Computed properties of ZnIn2TiN4 (P-6m2)

ZnIn2TiN4 was modelled from MgIn2TiN4 (P-6m2; itself a randomly generated crystal) by replacing Mg by Zn.

How was it computed?
Structure relaxed by PBEsol in the program VASP. Also run on that structure: r2SCAN (VASP). Relaxed separately: the machine-learned potential PET-OMat-S.

Computing times, on virtual CPUs of a shared server
Method | k-points | One run
PBEsol (VASP) | 13×13×4 | 2.2 min on 2 CPUs
r2SCAN (VASP) | 13×13×4 | 6 min on 4 CPUs
PET-OMat-S | n/a | under 1 s on 1 CPU
One run is the wall time to compute the 8-atom cell from scratch, at fixed geometry with those k-points, plus any analysis of its bands, orbitals and charges, which differs between methods.

In PBEsol, the valence edge lies off the points of symmetry and was only roughly located, which at times puts the hole mass 10% or more off.

What does the calculation predict?
Property | Method and value
Band gap (eV) | PBEsol gives 0.32, r2SCAN gives 0.62
Formation energy (eV/atom) | PBEsol gives −0.331, PET-OMat-S gives −0.270
Volume per atom (Å³) | PBEsol gives 13.14, PET-OMat-S gives 13.64
Bulk modulus (GPa) | PET-OMat-S gives 134
Harmonic-mean electron mass (m_e) | PBEsol gives 0.085
Harmonic-mean hole mass (m_e) | PBEsol gives 1.01

In PBEsol the gap is indirect; the valence edge is mainly N p.

What is known of its stability?
At 0 K, PET-OMat-S finds no imaginary vibration in a supercell of 32 atoms.

Where are the atoms?
The crystal is hexagonal (P-6m2). Its primitive cell in JSON:
{"lattice_angstrom": [[3.4661, 0.0, 0.0], [-1.733, 3.0017, 0.0], [0.0, 0.0, 10.1076]], "species": ["N", "N", "N", "N", "Zn", "Ti", "In", "In"], "fractional": [[0.6667, 0.3333, 0.7907], [0.0, 0.0, 0.0], [0.3333, 0.6667, 0.5], [0.6667, 0.3333, 0.2093], [0.6667, 0.3333, 0.5], [0.6667, 0.3333, 0.0], [0.3333, 0.6667, 0.7282], [0.3333, 0.6667, 0.2718]]}

Ti has 5 N at 2.00 to 2.12 Å; Zn has 3 N at 2.00 Å; In has 4 N at 2.10 to 2.31 Å.